Relaxed surfaces of In3GaSb4 (P-43m)

Miller indices refer to the conventional cell with roughly a = 6.5 Å. A slab's termination, or an adsorbate's site, needn't be the most stable one. Unless it was free, the lattice is the bulk crystal's, which may come from another functional.

A (100) slab (2 Ga, 6 In and 8 Sb atoms), relaxed in r2SCAN+rVV10:
16
Lattice="6.4177 0 0 0 6.4177 0 0 0 27.1753" pbc="T T F"
In 3.209 0 8.541
Sb 5.215 1.786 8.701
Sb 1.203 4.631 8.701
In 3.209 3.209 10.295
Ga 0 0 10.391
Sb 1.59 1.524 11.926
Sb 4.828 4.894 11.926
In 0 3.209 13.52
In 3.209 0 13.655
Sb 4.894 1.59 15.249
Sb 1.524 4.828 15.249
Ga 0 0 16.784
In 3.209 3.209 16.881
Sb 1.786 1.203 18.475
Sb 4.631 5.215 18.475
In 0 3.209 18.635

A (210) slab (4 Ga, 12 In and 16 Sb atoms), relaxed in r2SCAN+rVV10 with the first 12 atoms held:
32
Lattice="6.4177 0 0 0 14.3503 0 0 0 25.7161" pbc="T T F"
Sb 1.546 10.789 11.319
Sb 4.871 3.666 11.423
Ga 0 5.74 12.115
In 3.209 12.915 12.115
Sb 4.871 7.815 12.806
Sb 1.546 0.691 12.91
In 3.209 2.87 13.55
In 0 10.045 13.55
Sb 1.546 5.049 14.189
Sb 4.871 12.276 14.293
Ga 0 0 14.985
In 3.209 7.175 14.985
In 0.573 8.463 7.32
Sb 2.101 11.465 7.347
Sb 1.44 2.108 8.18
Sb 4.337 9.784 8.333
In 2.813 14.007 8.39
Ga 6.417 11.36 9.233
In 2.747 4.12 9.637
Sb 1.281 6.52 9.868
Sb 5.049 13.555 9.968
In 0.095 1.505 10.619
In 3.165 8.547 10.65
Sb 1.766 9.436 15.692
Sb 4.686 1.989 15.855
In 5.946 4.553 16.117
In 3.254 11.733 16.538
In 1.768 2.045 17.119
Ga 6.06 9.051 17.148
Sb 1.033 13.363 17.31
Sb 4.7 6.752 17.422
Sb 5.49 11.376 18.338

A (331) slab (7 Ga, 21 In and 28 Sb atoms), relaxed in r2SCAN+rVV10 with the first 24 atoms held:
56
Lattice="9.0759 0 0 4.538 19.7806 0 0 0 23.6354" pbc="T T F"
Sb 9.076 13.496 10.115
Sb 2.351 3.7 10.221
Sb 6.725 3.7 10.221
Sb 4.538 13.459 10.275
Ga 4.538 5.205 10.576
In 9.076 5.205 10.576
In 6.807 15.096 10.576
In 11.345 15.096 10.576
Sb 9.076 19.743 11.587
Sb 2.351 9.947 11.694
Sb 6.725 9.947 11.694
Sb 4.538 19.705 11.747
In 2.269 1.562 12.048
In 6.807 1.562 12.048
Ga 4.538 11.452 12.048
In 9.076 11.452 12.048
Sb 4.538 6.209 13.059
Sb 9.076 6.171 13.219
Sb 6.725 16.193 13.166
Sb 11.427 16.193 13.166
In 2.269 7.808 13.521
In 6.807 7.808 13.521
Ga 4.538 17.698 13.521
In 9.076 17.698 13.521
Sb 9.076 0.805 6.99
Sb 6.926 10.694 7.034
Sb 11.226 10.694 7.034
Sb 4.538 0.539 7.092
In 4.538 11.723 8.046
In 2.31 1.844 8.095
In 6.766 1.844 8.095
Ga 9.076 11.72 8.128
Sb 9.076 7.126 8.578
Sb 6.906 17.077 8.609
Sb 11.246 17.077 8.609
Sb 4.538 7.014 8.658
In 4.538 18.57 9.049
In 2.285 8.668 9.082
In 6.791 8.668 9.082
Ga 9.076 18.535 9.12
Ga 9.076 4.006 14.622
Sb 4.538 12.295 14.645
In 4.538 4.03 14.72
In 6.785 13.912 14.702
In 11.367 13.912 14.702
Sb 2.172 2.562 14.817
Sb 6.904 2.562 14.817
Sb 9.076 12.339 14.852
Ga 9.076 9.896 15.89
In 6.762 19.755 15.908
In 11.39 19.755 15.908
In 4.538 9.812 15.96
Sb 4.538 18.118 16.183
Sb 2.136 8.437 16.347
Sb 6.94 8.437 16.347
Sb 9.076 18.304 16.353

A (310) slab (12 Ga, 36 In and 48 Sb atoms), relaxed in r2SCAN+rVV10:
96
Lattice="12.8353 0 0 0 20.2944 0 0 0 26.6639" pbc="T T F"
Sb 2.603 7.452 7.074
Sb 2.154 18.68 7.291
Sb 4.205 16.747 7.893
Sb 11.146 6.28 7.988
Sb 11.032 16.441 7.981
In 11.996 3.637 8.056
Sb 4.848 6.054 8.139
Ga 0.075 14.847 8.564
In 2.836 0.567 8.85
Ga 0.72 6.852 8.803
In 2.077 9.795 8.845
In 10.01 1.8 8.912
Sb 7.78 13.435 8.88
Sb 1.795 13.028 9.017
Sb 7.614 3.149 9.161
In 0.11 18.179 9.266
Sb 1.582 2.996 9.434
In 9.612 11.526 9.447
Ga 5.954 7.828 9.711
In 5.837 18.087 9.687
Sb 11.69 9.861 9.969
Sb 4.825 10.182 9.966
In 9.592 5.041 10.124
In 9.603 15.242 10.165
In 3.102 15.37 10.161
In 3.46 4.988 10.37
Sb 11.432 20.272 10.475
Sb 4.973 0.261 10.603
In 6.417 12.285 11.133
Sb 8.046 7.157 11.202
In 0.059 12.204 11.169
Sb 1.69 7.013 11.274
Sb 7.941 17.23 11.331
Ga 6.689 2.197 11.449
Ga 0.08 2.011 11.46
Sb 1.495 17.237 11.533
In 9.791 9.229 12.073
Sb 11.259 3.971 12.243
In 3.389 9.152 12.191
Sb 11.3 14.306 12.246
Sb 4.808 14.363 12.198
In 9.639 19.245 12.414
Sb 4.978 3.951 12.478
In 3.188 19.303 12.475
Sb 7.974 11.104 13.189
In 0.056 6.003 13.305
Sb 1.65 11.119 13.255
Ga 6.36 16.248 13.257
Sb 8.068 1.058 13.409
In 6.473 6.174 13.359
Ga 12.777 16.223 13.407
Sb 1.556 1.073 13.475
Sb 11.395 8.226 14.186
In 3.221 13.226 14.25
In 9.606 13.168 14.189
Sb 4.841 8.205 14.421
Sb 4.882 18.165 14.417
In 9.807 3.025 14.473
Sb 11.225 18.108 14.466
In 3.374 2.948 14.591
Sb 7.912 15.234 15.131
Ga 0.271 9.98 15.215
Ga 6.498 10.166 15.204
Sb 1.523 15.241 15.333
Sb 8.108 5.164 15.39
Sb 1.628 5.019 15.461
In -0.001 20.187 15.531
In 6.477 20.267 15.495
Sb 11.391 11.916 16.061
Sb 5.014 12.199 16.189
In 9.878 7.188 16.294
In 3.175 7.136 16.54
In 9.519 17.101 16.503
In 3.185 17.229 16.499
Sb 11.242 1.995 16.698
Sb 5.273 2.316 16.695
Ga 12.372 4.349 16.953
In 12.255 14.384 16.977
In 3.195 0.65 17.217
Sb 8 9.18 17.23
In 6.528 14.292 17.398
Sb 1.197 9.027 17.503
Sb 8.212 19.443 17.647
In 8.495 2.382 17.819
In 3.592 10.377 17.752
In 9.254 11.61 17.814
Sb 1.362 19.036 17.784
Ga 7.138 5.325 17.861
Ga 6.493 17.624 18.099
Sb 11.265 6.123 18.525
In 5.578 8.539 18.608
Sb 4.728 5.897 18.676
Sb 4.615 16.03 18.683
Sb 10.623 15.724 18.771
Sb 8.572 13.791 19.373
Sb 9.02 4.724 19.59
